Relaxed structures from a DFT study of Ti(N(CH3)2)4 adsorbed on Si-terminated C49-TiSi2(021) (axes a < c < b)

They can include metastable forms and reference structures, such as a clean host or a free molecule. Learned potentials proposed many of the starting structures, and made any amorphous part.

A slab (C8H24N4Si84Ti43), relaxed in rev-vdW-DF2 with the first 70 atoms held:
163
Lattice="14.5656 0 0 -6.4782 13.0456 0 0 0 27.5" pbc="T T F"
Si 7.088 1.365 6
Si 4.082 3.228 6
Si 1.076 5.092 6
Si -1.93 6.956 6
Si 9.629 8.819 6
Si 6.623 10.683 6
Si 3.616 12.547 6
Si 0.186 0.299 6.371
Si 11.745 2.163 6.371
Si 8.739 4.027 6.371
Si 5.732 5.89 6.371
Si 2.726 7.754 6.371
Si -0.28 9.618 6.371
Si -3.286 11.481 6.371
Ti 4.557 0.638 7.026
Ti 1.551 2.502 7.026
Ti -1.455 4.365 7.026
Ti 10.104 6.229 7.026
Ti 7.098 8.092 7.026
Ti 4.091 9.956 7.026
Ti 1.085 11.82 7.026
Ti 9.312 1.595 7.299
Ti 6.306 3.459 7.299
Ti 3.3 5.322 7.299
Ti 0.293 7.186 7.299
Ti -2.713 9.05 7.299
Ti 8.846 10.913 7.299
Ti 5.84 12.777 7.299
Si 2.124 0.07 7.954
Si -0.882 1.933 7.954
Si 10.677 3.797 7.954
Si 7.671 5.661 7.954
Si 4.665 7.524 7.954
Si 1.658 9.388 7.954
Si -1.348 11.252 7.954
Si 6.78 0.868 8.325
Si 3.774 2.732 8.325
Si 0.768 4.595 8.325
Si -2.238 6.459 8.325
Si 9.321 8.323 8.325
Si 6.315 10.186 8.325
Si 3.309 12.05 8.325
Si 10.971 0.914 9.162
Si 7.964 2.778 9.162
Si 4.958 4.641 9.162
Si 1.952 6.505 9.162
Si -1.054 8.369 9.162
Si -4.061 10.232 9.162
Si 7.499 12.096 9.162
Si 1.062 1.712 9.533
Si 12.621 3.576 9.533
Si 9.615 5.44 9.533
Si 6.608 7.303 9.533
Si 3.602 9.167 9.533
Si 0.596 11.031 9.533
Si -2.41 12.894 9.533
Ti 8.439 0.187 10.188
Ti 5.433 2.051 10.188
Ti 2.427 3.915 10.188
Ti -0.579 5.778 10.188
Ti -3.586 7.642 10.188
Ti 7.974 9.506 10.188
Ti 4.967 11.369 10.188
Ti 13.194 1.145 10.46
Ti 10.188 3.008 10.46
Ti 7.182 4.872 10.46
Ti 4.176 6.736 10.46
Ti 1.169 8.599 10.46
Ti -1.837 10.463 10.46
Ti -4.843 12.326 10.46
Si 2.998 1.477 11.144
Si -0.002 3.341 11.146
Si 11.553 5.202 11.142
Si 8.54 7.068 11.133
Si 5.536 8.924 11.134
Si 2.525 10.799 11.144
Si -0.473 12.652 11.16
Si 10.655 0.374 11.507
Si 7.657 2.283 11.486
Si 4.621 4.126 11.498
Si 1.617 5.968 11.516
Si -1.391 7.825 11.518
Si -4.4 9.684 11.515
Si 7.16 11.555 11.513
Si 0.263 0.419 12.32
Si 11.843 2.294 12.318
Si 8.817 4.173 12.331
Si 5.806 6.025 12.305
Si 2.806 7.884 12.314
Si -0.205 9.739 12.317
Si -3.22 11.598 12.316
Si 4.973 1.288 12.841
Si 1.979 3.17 12.835
Si -1.042 5.026 12.824
Si 10.504 6.882 12.809
Si 7.505 8.748 12.807
Si 4.516 10.597 12.798
Si 1.495 12.478 12.901
Ti 9.4 1.666 13.293
Ti 6.325 3.564 13.299
Ti 3.338 5.397 13.315
Ti 0.336 7.247 13.336
Ti -2.687 9.098 13.338
Ti 8.869 10.971 13.318
Ti 5.888 12.832 13.341
Ti 2.505 0.677 13.603
Ti -0.491 2.543 13.609
Ti 11.035 4.401 13.617
Ti 8.002 6.271 13.582
Ti 5.062 8.09 13.605
Ti 2.039 9.994 13.613
Ti -1.008 11.827 13.599
Si 7.011 1.27 14.268
Si 3.932 2.894 14.343
Si 3.452 12.134 14.338
Si 0.852 4.713 14.363
Si -2.193 6.564 14.362
Si 9.375 8.408 14.358
Si 6.379 10.266 14.366
Si 0.125 0.192 14.635
Si 11.692 2.058 14.633
Si 8.597 3.886 14.641
Si 2.674 7.65 14.624
Si -0.351 9.482 14.625
Si -3.425 11.347 14.618
Si 5.663 5.746 14.726
H -0.55 12.093 15.81
H 4.698 0.405 15.859
N 6.725 1.022 16.087
C 5.642 0.033 16.27
H 8.799 1.111 16.579
N 5.608 5.356 16.58
H 1.636 12.518 16.563
Ti 6.001 3.132 16.695
H 3.48 5.282 16.672
C 7.909 0.524 16.83
H 2.816 3.359 16.758
H 7.661 5.913 16.811
H 9.161 3.085 16.991
H 6.5 7.254 16.999
C 4.322 5.74 17.206
C 6.674 6.184 17.211
H 4.189 6.837 17.167
H -0.98 12.837 17.334
H 2.6 1.709 17.361
C 3.069 2.688 17.586
N 4.509 2.542 17.758
H 7.719 0.592 17.913
C 8.799 3.392 17.98
N 7.346 3.371 18.065
H 9.19 4.411 18.168
H 4.303 5.417 18.26
H 6.668 6.035 18.3
H 2.61 3.079 18.516
H 9.247 2.719 18.738
H 4.185 0.738 18.815
C 4.744 1.686 18.92
H 5.807 1.446 19.046
C 6.964 3.743 19.425
H 5.886 3.915 19.516
H 7.485 4.67 19.732
H 4.382 2.169 19.848
H 7.26 2.959 20.15

A slab (C8H24N4Si84Ti43), relaxed in rev-vdW-DF2 with the first 70 atoms held:
163
Lattice="14.5656 0 0 -6.4782 13.0456 0 0 0 27.5" pbc="T T F"
Si 7.088 1.365 6
Si 4.082 3.228 6
Si 1.076 5.092 6
Si -1.93 6.956 6
Si 9.629 8.819 6
Si 6.623 10.683 6
Si 3.616 12.547 6
Si 0.186 0.299 6.371
Si 11.745 2.163 6.371
Si 8.739 4.027 6.371
Si 5.732 5.89 6.371
Si 2.726 7.754 6.371
Si -0.28 9.618 6.371
Si -3.286 11.481 6.371
Ti 4.557 0.638 7.026
Ti 1.551 2.502 7.026
Ti -1.455 4.365 7.026
Ti 10.104 6.229 7.026
Ti 7.098 8.092 7.026
Ti 4.091 9.956 7.026
Ti 1.085 11.82 7.026
Ti 9.312 1.595 7.299
Ti 6.306 3.459 7.299
Ti 3.3 5.322 7.299
Ti 0.293 7.186 7.299
Ti -2.713 9.05 7.299
Ti 8.846 10.913 7.299
Ti 5.84 12.777 7.299
Si 2.124 0.07 7.954
Si -0.882 1.933 7.954
Si 10.677 3.797 7.954
Si 7.671 5.661 7.954
Si 4.665 7.524 7.954
Si 1.658 9.388 7.954
Si -1.348 11.252 7.954
Si 6.78 0.868 8.325
Si 3.774 2.732 8.325
Si 0.768 4.595 8.325
Si -2.238 6.459 8.325
Si 9.321 8.323 8.325
Si 6.315 10.186 8.325
Si 3.309 12.05 8.325
Si 10.971 0.914 9.162
Si 7.964 2.778 9.162
Si 4.958 4.641 9.162
Si 1.952 6.505 9.162
Si -1.054 8.369 9.162
Si -4.061 10.232 9.162
Si 7.499 12.096 9.162
Si 1.062 1.712 9.533
Si 12.621 3.576 9.533
Si 9.615 5.44 9.533
Si 6.608 7.303 9.533
Si 3.602 9.167 9.533
Si 0.596 11.031 9.533
Si -2.41 12.894 9.533
Ti 8.439 0.187 10.188
Ti 5.433 2.051 10.188
Ti 2.427 3.915 10.188
Ti -0.579 5.778 10.188
Ti -3.586 7.642 10.188
Ti 7.974 9.506 10.188
Ti 4.967 11.369 10.188
Ti 13.194 1.145 10.46
Ti 10.188 3.008 10.46
Ti 7.182 4.872 10.46
Ti 4.176 6.736 10.46
Ti 1.169 8.599 10.46
Ti -1.837 10.463 10.46
Ti -4.843 12.326 10.46
Si 3.006 1.472 11.144
Si -0.017 3.338 11.132
Si 11.55 5.198 11.139
Si 8.541 7.068 11.141
Si 5.535 8.938 11.142
Si 2.526 10.8 11.145
Si -0.479 12.661 11.164
Si 10.661 0.381 11.496
Si 7.661 2.277 11.486
Si 4.609 4.122 11.501
Si 1.614 5.963 11.515
Si -1.394 7.823 11.517
Si -4.397 9.688 11.52
Si 7.171 11.555 11.513
Si 0.271 0.428 12.309
Si 11.837 2.288 12.309
Si 8.835 4.157 12.334
Si 5.804 6.04 12.313
Si 2.796 7.878 12.321
Si -0.206 9.732 12.317
Si -3.213 11.6 12.318
Si 1.934 3.167 12.791
Si -1.052 5.02 12.812
Si 10.507 6.871 12.816
Si 7.506 8.752 12.822
Si 4.504 10.63 12.818
Si 4.971 1.302 12.907
Si 1.485 12.494 12.866
Ti 9.418 1.65 13.31
Ti 6.317 3.575 13.273
Ti 3.326 5.391 13.34
Ti 0.33 7.237 13.328
Ti -2.683 9.09 13.343
Ti 8.881 10.977 13.341
Ti 5.897 12.839 13.301
Ti 2.502 0.681 13.61
Ti -0.542 2.541 13.6
Ti 11.066 4.354 13.596
Ti 8.045 6.242 13.616
Ti 5.035 8.147 13.605
Ti 2.035 10.005 13.608
Ti -0.989 11.82 13.592
Si 7.055 1.287 14.281
Si 3.78 2.904 14.329
Si 3.403 12.235 14.337
Si 0.817 4.688 14.364
Si -2.195 6.533 14.369
Si 9.389 8.402 14.366
Si 6.384 10.309 14.355
Si 0.123 0.211 14.618
Si 8.608 3.812 14.636
Si 5.653 5.801 14.627
Si 2.654 7.654 14.637
Si -0.34 9.46 14.622
Si -3.37 11.36 14.628
Si 11.671 2.036 14.741
H 0.77 11.965 15.942
N 6.996 1.028 16.119
H -0.945 12.515 16.073
H 5.006 1.742 16.436
C 0.1 12.688 16.422
H 5.086 12.585 16.484
N 11.437 1.671 16.588
H 6.283 2.978 16.62
Ti 9.187 1.607 16.724
H 13.108 0.367 16.812
C 6.032 1.925 16.803
H 10.135 4.684 16.76
H 2.577 11.554 16.887
C 12.022 0.381 17.02
H 11.881 3.726 16.981
H 13.211 2.603 17.309
C 12.116 2.732 17.376
H 8.648 5.303 17.493
H 0.102 12.512 17.511
C 9.473 4.576 17.625
N 8.945 3.22 17.75
H 6.046 1.717 17.883
C 2.75 11.842 17.931
N 9.264 0.246 18.094
H 11.875 0.248 18.101
H 3.714 11.395 18.24
H 11.812 2.673 18.434
H 10.03 4.854 18.541
H 1.961 11.39 18.565
H 7.187 3.877 18.734
C 8.04 3.193 18.899
H 7.646 2.189 19.089
C 9.611 0.554 19.479
H 9.844 1.615 19.618
H 8.566 3.535 19.811
H 4.019 13.015 19.79
H 8.79 0.276 20.169

A slab (C8H24N4Si84Ti43), relaxed in rev-vdW-DF2 with the first 70 atoms held:
163
Lattice="14.5656 0 0 -6.4782 13.0456 0 0 0 27.5" pbc="T T F"
Si 7.088 1.365 6
Si 4.082 3.228 6
Si 1.076 5.092 6
Si -1.93 6.956 6
Si 9.629 8.819 6
Si 6.623 10.683 6
Si 3.616 12.547 6
Si 0.186 0.299 6.371
Si 11.745 2.163 6.371
Si 8.739 4.027 6.371
Si 5.732 5.89 6.371
Si 2.726 7.754 6.371
Si -0.28 9.618 6.371
Si -3.286 11.481 6.371
Ti 4.557 0.638 7.026
Ti 1.551 2.502 7.026
Ti -1.455 4.365 7.026
Ti 10.104 6.229 7.026
Ti 7.098 8.092 7.026
Ti 4.091 9.956 7.026
Ti 1.085 11.82 7.026
Ti 9.312 1.595 7.299
Ti 6.306 3.459 7.299
Ti 3.3 5.322 7.299
Ti 0.293 7.186 7.299
Ti -2.713 9.05 7.299
Ti 8.846 10.913 7.299
Ti 5.84 12.777 7.299
Si 2.124 0.07 7.954
Si -0.882 1.933 7.954
Si 10.677 3.797 7.954
Si 7.671 5.661 7.954
Si 4.665 7.524 7.954
Si 1.658 9.388 7.954
Si -1.348 11.252 7.954
Si 6.78 0.868 8.325
Si 3.774 2.732 8.325
Si 0.768 4.595 8.325
Si -2.238 6.459 8.325
Si 9.321 8.323 8.325
Si 6.315 10.186 8.325
Si 3.309 12.05 8.325
Si 10.971 0.914 9.162
Si 7.964 2.778 9.162
Si 4.958 4.641 9.162
Si 1.952 6.505 9.162
Si -1.054 8.369 9.162
Si -4.061 10.232 9.162
Si 7.499 12.096 9.162
Si 1.062 1.712 9.533
Si 12.621 3.576 9.533
Si 9.615 5.44 9.533
Si 6.608 7.303 9.533
Si 3.602 9.167 9.533
Si 0.596 11.031 9.533
Si -2.41 12.894 9.533
Ti 8.439 0.187 10.188
Ti 5.433 2.051 10.188
Ti 2.427 3.915 10.188
Ti -0.579 5.778 10.188
Ti -3.586 7.642 10.188
Ti 7.974 9.506 10.188
Ti 4.967 11.369 10.188
Ti 13.194 1.145 10.46
Ti 10.188 3.008 10.46
Ti 7.182 4.872 10.46
Ti 4.176 6.736 10.46
Ti 1.169 8.599 10.46
Ti -1.837 10.463 10.46
Ti -4.843 12.326 10.46
Si 2.998 1.469 11.134
Si -0.017 3.332 11.15
Si 11.546 5.201 11.137
Si 8.542 7.068 11.136
Si 5.541 8.93 11.132
Si 2.527 10.799 11.131
Si -0.477 12.66 11.137
Si 10.649 0.386 11.526
Si 7.631 2.237 11.521
Si 4.624 4.095 11.518
Si 1.615 5.962 11.516
Si -1.394 7.825 11.517
Si -4.398 9.694 11.52
Si 7.169 11.572 11.526
Si 0.256 0.434 12.335
Si 11.835 2.286 12.34
Si 8.817 4.149 12.317
Si 5.805 6.007 12.321
Si 2.798 7.87 12.324
Si -0.208 9.734 12.321
Si -3.211 11.607 12.314
Si 4.972 1.3 12.828
Si 1.971 3.143 12.8
Si -1.057 5.027 12.825
Si 10.507 6.894 12.818
Si 7.512 8.754 12.806
Si 4.499 10.612 12.772
Si 1.487 12.486 12.798
Ti 9.358 1.658 13.341
Ti 6.346 3.521 13.342
Ti 3.34 5.381 13.326
Ti 0.33 7.249 13.326
Ti -2.676 9.111 13.338
Ti 8.883 10.985 13.341
Ti 5.879 12.837 13.355
Ti 2.476 0.677 13.595
Ti 11.063 4.383 13.598
Ti 8.046 6.268 13.602
Ti 5.04 8.133 13.6
Ti 2.036 9.996 13.598
Ti -0.972 11.857 13.602
Ti -0.517 2.516 13.654
Si 0.865 4.703 14.285
Si 6.363 10.312 14.315
Si 3.39 12.154 14.302
Si 6.864 0.973 14.364
Si 3.832 2.829 14.366
Si -2.191 6.569 14.355
Si 9.381 8.443 14.362
Si 8.67 3.922 14.629
Si 5.663 5.79 14.637
Si 2.659 7.647 14.64
Si -0.338 9.51 14.636
Si -3.348 11.37 14.623
Si 0.15 0.209 14.794
Si 11.671 2.088 14.801
H -1.604 4.639 16.642
H 9.701 0.662 16.723
N 11.458 1.855 16.715
H 8.183 10.857 16.691
N -6.357 12.979 16.715
H 2.043 0.854 16.785
H -0.02 5.377 16.833
H 4.73 12.782 16.824
H 1.935 3.801 16.865
H 11.163 3.965 16.88
H 6.586 11.599 16.888
Ti 13.55 1.711 17.116
H -4.435 12.156 17.103
C 10.715 0.66 17.161
C 7.643 11.692 17.172
C 1.485 0.046 17.28
H 9.741 2.98 17.259
N -0.074 3.326 17.311
C -0.709 4.636 17.277
C 10.838 3.035 17.362
C 1.323 3.429 17.71
H 1.728 2.463 18.033
H 10.624 0.661 18.257
H -0.973 4.979 18.297
H 7.751 11.597 18.262
H 1.427 0.225 18.367
H 11.098 3.057 18.435
H 1.429 4.14 18.55
H 5.908 12.541 18.935
N 13.348 1.397 19.031
C 12.755 0.224 19.662
H -0.391 3.238 19.687
C -0.811 2.313 20.089
H 11.905 0.514 20.311
H 7.014 12.758 20.314
H 12.891 2.575 20.733
H -0.056 1.843 20.752
